Relaxed structures from a DFT study of these cases:
- an O dangling bond (backed by two Hf) with Cl in place of the O near the interface of amorphous HfO2 on monolayer WSe2
- an O dangling bond (backed by two Hf) near the interface of amorphous HfO2 on monolayer WSe2

They can include metastable forms and reference structures, such as a clean host or a free molecule. Learned potentials proposed many of the starting structures, and made any amorphous part.

A periodic cell (ClH7Hf50O103Se32W16), relaxed in r2SCAN+rVV10:
209
Lattice="13.1978 0 0 0 11.4296 0 0 0 20.1295" pbc="T T T"
Se 8.632 0.684 1.514
Se 0.356 3.52 1.537
Se 6.949 3.53 1.495
Se 10.295 3.525 1.516
Se 1.989 6.403 1.538
Se 5.255 6.4 1.516
Se 8.618 6.423 1.489
Se 11.917 6.392 1.521
Se 0.346 9.267 1.536
Se 6.981 9.287 1.525
Se 10.279 9.275 1.528
Se 1.985 0.675 1.584
Se 5.289 0.703 1.563
Se 11.92 0.687 1.553
Se 3.62 3.505 1.569
Se 3.622 9.307 1.56
W 6.961 5.452 3.133
W 1.984 2.577 3.242
W 5.309 2.612 3.209
W 8.623 2.595 3.164
W 11.907 2.587 3.218
W 0.332 5.435 3.187
W 3.623 5.436 3.195
W 10.262 5.442 3.164
W 1.993 8.319 3.198
W 5.297 8.332 3.161
W 8.621 8.32 3.175
W 11.905 8.295 3.196
W 0.345 11.153 3.242
W 3.649 11.172 3.247
W 6.979 11.185 3.192
W 10.265 11.17 3.208
Se 6.995 3.575 4.814
Se 1.95 6.411 4.817
Se 5.314 6.41 4.785
Se 8.601 6.396 4.808
Se 6.959 9.262 4.837
Se 1.994 0.675 4.919
Se 5.344 0.716 4.892
Se 8.617 0.71 4.861
Se 11.895 0.689 4.899
Se 3.643 3.546 4.879
Se 0.335 3.558 4.893
Se 10.243 3.556 4.854
Se 11.886 6.388 4.863
Se 0.346 9.236 4.888
Se 3.661 9.242 4.878
Se 10.256 9.253 4.867
H 5.932 6.556 7.04
O 5.504 3.397 7.281
H 8.508 7.033 7.32
Cl 3.327 5.922 7.394
H 0.387 0.374 7.506
O 0.145 10.877 7.678
O 0.989 2.123 7.779
O 11.029 2.514 7.839
O 6.189 6.24 7.921
O 8.41 7.722 7.993
Hf 6.022 1.678 8.071
O 2.885 9.382 8.188
O 4.067 0.957 8.284
O 8.031 1.318 8.448
O 13.142 5.074 8.549
Hf 12.735 3.197 8.635
O 1.048 7.728 8.593
Hf 5.101 4.614 8.803
O 11.942 8.684 8.932
O 6.075 11.116 8.936
O 10.705 6.412 9.04
Hf 2.43 1.871 9.099
Hf 0.663 9.702 9.112
Hf 2.995 7.585 9.212
O 3.288 3.721 9.284
Hf 10.02 8.277 9.314
Hf 4.12 10.484 9.284
Hf 9.968 2 9.354
O 5.05 8.529 9.36
Hf 6.852 7.456 9.487
O 8.813 3.721 9.62
Hf 12.746 6.737 9.581
O 5.898 2.83 9.711
O 9.909 11.172 9.731
O 2.095 11.366 9.746
O 8.117 9.177 9.859
Hf 7.849 11.208 9.89
O 6.539 5.421 10.225
O 4.135 6.055 10.171
O 11.767 1.328 10.304
O 0.876 2.927 10.255
O 11.341 3.646 10.344
Hf 9.948 5.182 10.603
O 1.683 6.291 10.643
O 2.283 9.044 10.626
O 8.799 7.013 10.722
O 13.098 10.598 10.941
Hf 2.337 4.415 11.004
O 8.422 1.426 11.102
Hf 7.355 3.296 11.055
O 3.129 1.884 11.151
O 13.129 8.036 11.23
O 10.497 8.959 11.235
O 11.585 6.076 11.414
O 4.283 10.733 11.366
Hf 11.195 11.087 11.376
O 6.404 7.808 11.592
O 7.078 10.478 11.691
Hf 12.646 2.655 11.827
Hf 1.762 11.078 11.816
Hf 5.245 6.036 11.899
O 8.884 4.343 12.134
Hf 8.453 8.72 12.077
Hf 1.716 7.796 12.183
O 6.311 1.88 12.298
O 0.874 4.26 12.396
O 3.768 4.646 12.366
O 3.824 7.788 12.446
Hf 4.411 1.257 12.472
O 6.344 4.41 12.542
Hf 5.284 9.341 12.6
O 0.78 1.263 12.684
Hf 11.694 7.657 12.682
O 11.277 1.233 12.766
O 9.382 10.653 12.887
Hf 7.657 0.499 13.133
O 1.374 9.559 13.158
O 2.977 0.147 13.417
O 11.801 3.708 13.368
O 9.741 8.03 13.515
O 5.622 11.268 13.624
O 0.443 7.145 13.661
O 7.151 8.917 13.71
O 11.899 9.546 13.662
O 8.562 2.243 13.797
O 3.703 2.474 14.001
Hf 7.857 4.216 13.952
O 7.985 6.217 14.099
O 5.226 6.292 14.056
Hf 0.056 5.059 14.16
O 11.454 6.189 14.172
Hf 10.541 2.401 14.264
Hf 4.28 4.353 14.442
Hf 1.886 1.529 14.488
O 2.667 5.591 14.581
O 4.794 8.98 14.625
Hf 10.219 10.043 14.8
O 0.713 3.143 14.858
Hf 0.337 9.411 15.047
O 6.241 3.883 15.09
Hf 6.639 7.518 15.091
O 7.721 11.321 15.116
O 9.615 4.253 15.152
Hf 9.757 6.488 15.168
O 10.216 0.66 15.315
Hf 3.489 7.281 15.268
O 1.212 11.245 15.462
Hf 5.63 10.714 15.565
O 2.054 8.594 15.777
O 10.162 8.348 15.942
O 11.93 10.313 16.03
O 11.518 2.594 16.111
O 13.162 5.192 16.179
O 7.953 6.825 16.444
O 5.191 7.078 16.406
O 2.295 2.075 16.496
O 4.222 3.977 16.534
O 6.074 1.125 16.628
O 6.679 9.323 16.587
O 12.879 8.021 16.842
O 4.013 11.06 16.808
Hf 8.315 0.774 16.931
O 8.134 2.856 16.871
Hf 0.251 3.218 16.916
Hf 6.202 3.395 17.081
O 10.217 5.834 17.103
O 2.943 6.58 17.082
Hf 11.409 0.578 17.151
O 9.618 10.598 17.165
Hf 10.101 3.72 17.27
Hf 1.95 0.141 17.422
O 0.092 1.189 17.619
Hf 1.675 8.009 17.833
Hf 10.823 8.907 17.794
Hf 12.37 6.12 17.92
O 9.971 1.683 18.001
Hf 3.22 3.111 18.099
O 6.451 5.133 18.058
O 11.905 4.093 18.183
Hf 4.739 6.481 18.238
Hf 8.173 6.429 18.333
O 1.388 9.949 18.33
Hf 5.092 0.496 18.416
O 1.427 3.767 18.39
O 7.318 0.051 18.531
Hf 7.099 9.427 18.544
O 8.878 8.365 18.593
O 5.237 2.572 18.661
O 11.744 10.548 18.712
O 3.127 1.12 18.796
O 9.004 4.565 18.924
O 0.804 6.616 18.887
O 11.275 7.414 18.946
O 6.466 7.497 18.902
O 3.608 8.096 18.911
H 12.685 10.428 18.942
O 3.63 4.974 19.136
H 4.115 8.928 19.131
O 5.269 10.082 19.143
H 2.707 5.287 19.23
H 8.473 3.978 19.48

A periodic cell (ClH7Hf50O103Se32W16), relaxed in r2SCAN+rVV10:
209
Lattice="13.1978 0 0 0 11.4296 0 0 0 20.1295" pbc="T T T"
Se 8.641 0.695 1.511
Se 0.366 3.531 1.534
Se 6.957 3.541 1.492
Se 10.304 3.536 1.513
Se 1.998 6.415 1.535
Se 5.264 6.412 1.513
Se 8.627 6.435 1.485
Se 11.925 6.404 1.517
Se 0.355 9.279 1.534
Se 6.989 9.3 1.523
Se 10.287 9.287 1.525
Se 1.995 0.686 1.583
Se 5.298 0.715 1.562
Se 11.93 0.699 1.55
Se 3.629 3.517 1.567
Se 3.631 9.319 1.56
W 6.97 5.464 3.13
W 1.993 2.589 3.24
W 5.318 2.624 3.207
W 8.632 2.607 3.161
W 11.916 2.598 3.215
W 0.34 5.447 3.183
W 3.632 5.448 3.192
W 10.271 5.454 3.161
W 2.002 8.33 3.197
W 5.306 8.344 3.159
W 8.63 8.332 3.172
W 11.914 8.306 3.194
W 0.355 11.164 3.24
W 3.657 11.184 3.246
W 6.988 11.197 3.19
W 10.274 11.181 3.205
Se 7.005 3.587 4.81
Se 1.958 6.421 4.814
Se 5.325 6.421 4.781
Se 8.61 6.408 4.805
Se 6.968 9.274 4.835
Se 2.003 0.687 4.918
Se 5.353 0.728 4.89
Se 8.626 0.722 4.859
Se 11.904 0.701 4.896
Se 0.344 3.57 4.89
Se 3.651 3.559 4.878
Se 10.252 3.568 4.85
Se 11.895 6.4 4.859
Se 0.354 9.247 4.886
Se 3.67 9.253 4.877
Se 10.265 9.265 4.864
H 5.951 6.569 7.038
O 5.513 3.415 7.274
H 8.515 7.051 7.32
Cl 3.353 5.972 7.384
H 0.399 0.392 7.508
O 0.157 10.896 7.686
O 0.999 2.139 7.772
O 11.036 2.52 7.834
O 6.208 6.253 7.918
O 8.417 7.74 7.993
Hf 6.029 1.696 8.065
O 2.87 9.41 8.208
O 4.072 0.976 8.282
O 8.036 1.334 8.444
O 13.143 5.088 8.539
Hf 12.74 3.211 8.627
O 1.058 7.736 8.603
Hf 5.107 4.633 8.797
O 11.953 8.693 8.931
O 6.081 11.135 8.928
O 10.71 6.427 9.038
Hf 2.437 1.897 9.095
Hf 0.673 9.713 9.112
Hf 3.007 7.601 9.222
Hf 9.972 2.011 9.349
O 3.278 3.763 9.25
Hf 10.027 8.292 9.312
Hf 4.126 10.509 9.284
O 5.055 8.559 9.354
Hf 6.857 7.471 9.487
O 8.818 3.731 9.614
Hf 12.752 6.746 9.579
O 5.898 2.847 9.705
O 9.91 11.178 9.725
O 2.109 11.401 9.777
O 8.121 9.19 9.86
Hf 7.852 11.222 9.886
O 0.872 2.929 10.248
O 6.558 5.425 10.226
O 4.177 6.093 10.158
O 11.764 1.333 10.306
O 11.344 3.654 10.335
Hf 9.951 5.193 10.597
O 1.715 6.286 10.646
O 2.279 9.059 10.645
O 8.806 7.027 10.719
O 13.092 10.595 10.943
Hf 7.356 3.314 11.05
Hf 2.35 4.389 11.016
O 8.426 1.438 11.098
O 3.164 2.006 11.146
O 13.14 8.03 11.233
O 10.505 8.968 11.235
O 11.587 6.081 11.412
O 4.293 10.765 11.36
Hf 11.191 11.095 11.373
O 6.414 7.825 11.589
O 7.081 10.492 11.689
Hf 12.645 2.654 11.821
Hf 1.748 11.049 11.831
Hf 5.259 6.053 11.899
O 8.885 4.357 12.129
Hf 8.459 8.733 12.075
Hf 1.726 7.778 12.185
O 6.314 1.894 12.292
O 0.877 4.256 12.396
O 3.777 4.679 12.367
O 3.836 7.805 12.441
Hf 4.411 1.282 12.456
O 6.345 4.42 12.546
Hf 5.291 9.361 12.598
O 0.783 1.264 12.674
Hf 11.7 7.661 12.682
O 11.282 1.236 12.769
O 9.386 10.664 12.884
Hf 7.658 0.513 13.129
O 1.377 9.542 13.173
O 2.976 0.164 13.398
O 11.795 3.715 13.358
O 9.746 8.045 13.517
O 5.623 11.287 13.622
O 0.447 7.129 13.654
O 7.155 8.934 13.707
O 11.909 9.546 13.671
O 8.567 2.255 13.793
Hf 7.865 4.23 13.949
O 3.705 2.489 13.997
O 7.99 6.231 14.098
O 5.238 6.31 14.057
Hf 0.047 5.059 14.153
O 11.451 6.195 14.169
Hf 10.544 2.406 14.264
Hf 4.294 4.366 14.438
Hf 1.888 1.54 14.481
O 2.685 5.604 14.583
O 4.801 8.997 14.624
Hf 10.227 10.05 14.797
O 0.705 3.144 14.852
O 6.253 3.898 15.092
Hf 6.646 7.535 15.091
Hf 0.34 9.415 15.063
O 7.722 11.338 15.114
O 9.62 4.264 15.153
Hf 9.759 6.501 15.17
O 10.218 0.667 15.317
Hf 3.5 7.294 15.27
O 1.218 11.255 15.458
Hf 5.635 10.731 15.562
O 2.066 8.606 15.782
O 10.167 8.36 15.945
O 11.93 10.324 16.037
O 11.519 2.604 16.111
O 13.164 5.199 16.172
O 7.957 6.838 16.445
O 5.2 7.096 16.41
O 2.296 2.089 16.49
O 4.231 3.988 16.53
O 6.079 1.14 16.629
O 6.687 9.341 16.586
O 12.893 8.031 16.831
O 4.017 11.075 16.805
Hf 8.318 0.787 16.932
O 8.139 2.868 16.872
Hf 0.254 3.227 16.914
Hf 6.208 3.407 17.082
O 10.22 5.846 17.103
O 2.953 6.591 17.085
Hf 11.411 0.589 17.154
O 9.617 10.611 17.174
Hf 10.106 3.732 17.27
Hf 1.955 0.155 17.418
O 0.096 1.2 17.618
Hf 1.685 8.02 17.835
Hf 10.82 8.922 17.798
Hf 12.377 6.133 17.912
O 9.975 1.696 18.003
Hf 3.224 3.124 18.094
O 6.456 5.146 18.06
O 11.911 4.107 18.18
Hf 4.746 6.493 18.241
Hf 8.177 6.44 18.334
O 1.391 9.962 18.325
Hf 5.096 0.51 18.415
O 1.431 3.78 18.384
O 7.32 0.066 18.533
Hf 7.105 9.442 18.543
O 8.883 8.377 18.596
O 5.241 2.585 18.662
O 11.749 10.56 18.715
O 3.13 1.134 18.792
O 9.009 4.577 18.925
O 0.809 6.627 18.883
O 11.285 7.427 18.94
O 6.472 7.512 18.902
O 3.614 8.108 18.915
H 12.692 10.437 18.939
O 3.635 4.984 19.135
H 4.122 8.941 19.131
O 5.273 10.094 19.139
H 2.712 5.298 19.227
H 8.479 3.989 19.481

A periodic cell (ClH7Hf50O103Se32W16), relaxed in HSE06+D3(BJ):
209
Lattice="13.1978 0 0 0 11.4296 0 0 0 20.1295" pbc="T T T"
Se 8.65 0.721 1.519
Se 0.38 3.557 1.543
Se 6.967 3.566 1.507
Se 10.315 3.562 1.523
Se 2.011 6.439 1.548
Se 5.274 6.435 1.533
Se 11.937 6.43 1.527
Se 8.636 6.457 1.502
Se 0.371 9.303 1.546
Se 6.997 9.321 1.538
Se 10.297 9.31 1.535
Se 2.009 0.713 1.589
Se 5.307 0.74 1.576
Se 11.942 0.723 1.554
Se 3.643 3.548 1.58
Se 3.642 9.341 1.572
W 6.981 5.487 3.132
W 2.007 2.615 3.234
W 8.642 2.631 3.157
W 11.928 2.622 3.206
W 5.329 2.651 3.204
W 0.353 5.474 3.179
W 3.644 5.474 3.196
W 10.283 5.479 3.157
W 11.926 8.332 3.187
W 2.015 8.352 3.197
W 5.317 8.368 3.161
W 8.64 8.355 3.169
W 0.367 11.191 3.23
W 3.667 11.208 3.242
W 6.999 11.221 3.184
W 10.285 11.207 3.196
Se 8.639 0.746 4.838
Se 7.016 3.609 4.798
Se 10.265 3.592 4.83
Se 1.969 6.444 4.806
Se 5.338 6.447 4.773
Se 8.623 6.432 4.79
Se 11.908 6.425 4.84
Se 6.98 9.3 4.818
Se 10.277 9.291 4.842
Se 2.012 0.714 4.896
Se 11.915 0.725 4.872
Se 5.363 0.751 4.867
Se 0.356 3.594 4.867
Se 3.663 3.583 4.862
Se 0.365 9.274 4.865
Se 3.68 9.279 4.862
H 6.011 6.474 7.024
O 5.509 3.423 7.28
H 8.434 7.068 7.336
Cl 3.377 5.995 7.37
H 0.38 0.372 7.524
O 0.136 10.884 7.706
O 0.997 2.157 7.775
O 11.022 2.501 7.833
O 6.252 6.192 7.915
O 8.341 7.757 8.001
Hf 6.021 1.697 8.052
O 2.795 9.441 8.237
O 4.043 0.998 8.272
O 8.024 1.312 8.427
O 13.093 5.086 8.524
Hf 12.713 3.21 8.618
O 1.045 7.704 8.637
Hf 5.112 4.623 8.813
O 11.908 8.655 8.914
O 6.051 11.175 8.935
O 10.637 6.414 8.998
Hf 2.427 1.928 9.094
Hf 0.656 9.682 9.113
Hf 3.022 7.618 9.202
Hf 9.935 1.992 9.333
O 3.253 3.833 9.271
Hf 9.958 8.275 9.31
O 5.045 8.655 9.262
Hf 4.095 10.545 9.28
Hf 12.67 6.746 9.534
Hf 6.748 7.473 9.488
O 8.792 3.696 9.616
O 5.879 2.817 9.699
O 9.87 11.149 9.717
O 2.103 0.015 9.827
O 8.071 9.178 9.869
Hf 7.819 11.213 9.888
O 4.439 6.319 10.063
O 0.826 2.897 10.244
O 11.702 1.309 10.323
O 11.315 3.64 10.323
O 6.587 5.325 10.275
Hf 9.902 5.18 10.565
O 1.924 6.25 10.668
O 8.789 7.028 10.72
O 2.264 9.064 10.665
O 13.043 10.554 10.938
O 8.4 1.418 11.089
Hf 7.317 3.315 11.062
Hf 2.316 4.287 11.087
O 3.171 2.128 11.156
O 13.161 7.947 11.201
O 10.488 8.955 11.229
O 4.327 10.779 11.344
O 11.535 6.085 11.362
Hf 11.139 11.073 11.367
O 6.404 7.841 11.58
O 7.086 10.486 11.709
Hf 12.59 2.607 11.813
Hf 1.677 10.987 11.848
Hf 5.289 6.059 11.913
O 8.84 4.367 12.111
Hf 8.451 8.726 12.078
Hf 1.752 7.719 12.167
O 6.296 1.877 12.296
O 3.796 4.73 12.329
Hf 4.393 1.264 12.422
O 0.82 4.212 12.405
O 3.847 7.821 12.479
O 6.307 4.391 12.614
Hf 5.294 9.369 12.623
O 0.753 1.236 12.664
Hf 11.708 7.63 12.661
O 11.271 1.192 12.79
O 9.387 10.652 12.892
Hf 7.645 0.509 13.134
O 1.36 9.48 13.188
O 2.944 0.165 13.348
O 11.733 3.678 13.334
O 9.756 8.062 13.531
O 0.452 7.005 13.578
O 5.601 11.287 13.634
O 7.155 8.925 13.704
O 11.94 9.484 13.69
O 8.57 2.252 13.777
O 3.697 2.489 13.964
Hf 7.891 4.235 13.955
Hf 13.166 5.01 14.137
O 8.012 6.233 14.122
O 11.42 6.179 14.139
O 5.288 6.332 14.061
Hf 10.529 2.364 14.284
Hf 4.38 4.343 14.407
Hf 1.881 1.545 14.46
O 2.8 5.568 14.607
O 4.83 8.999 14.652
O 0.656 3.104 14.844
Hf 10.273 10.011 14.778
O 6.31 3.902 15.13
Hf 6.664 7.549 15.113
Hf 0.365 9.413 15.089
O 7.688 11.367 15.123
O 9.621 4.245 15.168
Hf 9.762 6.5 15.192
O 10.197 0.63 15.337
Hf 3.544 7.275 15.27
O 1.244 11.251 15.45
Hf 5.641 10.743 15.58
O 2.085 8.574 15.765
O 10.188 8.355 15.964
O 11.94 10.327 16.027
O 11.501 2.578 16.125
O 13.142 5.174 16.149
O 5.228 7.086 16.426
O 2.291 2.086 16.468
O 4.272 3.941 16.508
O 7.978 6.859 16.465
O 6.693 9.36 16.612
O 6.089 1.141 16.667
O 12.934 8.012 16.808
O 4.031 11.09 16.823
O 8.153 2.848 16.907
Hf 0.245 3.212 16.912
Hf 8.319 0.774 16.954
Hf 6.227 3.403 17.111
O 10.222 5.827 17.106
O 2.986 6.598 17.096
Hf 11.406 0.569 17.169
O 9.618 10.61 17.228
Hf 10.11 3.717 17.293
Hf 1.964 0.166 17.411
O 0.095 1.192 17.608
Hf 1.702 8.013 17.825
Hf 10.779 8.921 17.832
Hf 12.391 6.137 17.892
O 9.984 1.684 18.022
Hf 3.234 3.126 18.067
O 6.465 5.152 18.076
O 11.921 4.106 18.174
Hf 4.754 6.501 18.257
O 1.394 9.959 18.286
Hf 5.101 0.516 18.437
O 1.444 3.779 18.354
Hf 8.172 6.439 18.351
O 7.319 0.061 18.561
O 8.874 8.376 18.635
Hf 7.092 9.445 18.573
O 5.237 2.588 18.677
O 11.783 10.532 18.713
O 3.13 1.149 18.781
O 9.012 4.583 18.943
O 0.814 6.627 18.868
O 11.289 7.413 18.926
O 6.477 7.509 18.928
O 3.619 8.109 18.935
H 12.731 10.393 18.88
O 3.646 4.974 19.127
H 4.123 8.937 19.15
H 2.727 5.283 19.217
O 5.271 10.099 19.161
H 8.499 4.006 19.517
